Relaxed surfaces of FeAlCo2 (Fm-3m)

Miller indices refer to the conventional cell with roughly a = 5.7 Å. A slab's termination, or an adsorbate's site, needn't be the most stable one. Unless it was free, the lattice is the bulk crystal's, which may come from another functional.

A (111) slab (8 Al, 16 Co and 8 Fe atoms, net moment 43.3 μB), relaxed in r2SCAN with the first 10 atoms held:
32
Lattice="4.0013 0 0 0 6.9305 0 0 0 27.2082" pbc="T T F"
Co 0 0 11.971
Co 2.001 3.465 11.971
Fe 0 2.31 12.787
Fe 2.001 5.775 12.787
Co 2.001 1.155 13.604
Co 0 4.62 13.604
Al 0 0 14.421
Al 2.001 3.465 14.421
Co 0 2.31 15.238
Co 2.001 5.775 15.238
Co 0 0.009 7.292
Al 0 2.437 7.907
Al 2.001 5.576 7.853
Co 2.001 1.074 8.6
Co 0 4.678 8.741
Fe 2.001 3.445 9.443
Fe 0 0.017 9.594
Co 0 2.324 10.335
Co 2.001 5.763 10.35
Al 2.001 1.161 11.13
Al 0 4.615 11.164
Fe 2.001 1.16 16.037
Fe 0 4.614 16.053
Co 0 0.008 16.862
Co 2.001 3.454 16.894
Al 2.001 5.77 17.647
Al 0 2.316 17.778
Co 2.001 1.124 18.492
Co 0 4.655 18.59
Fe 0 0.032 19.206
Fe 2.001 3.447 19.227
Co 2.001 5.789 20.025
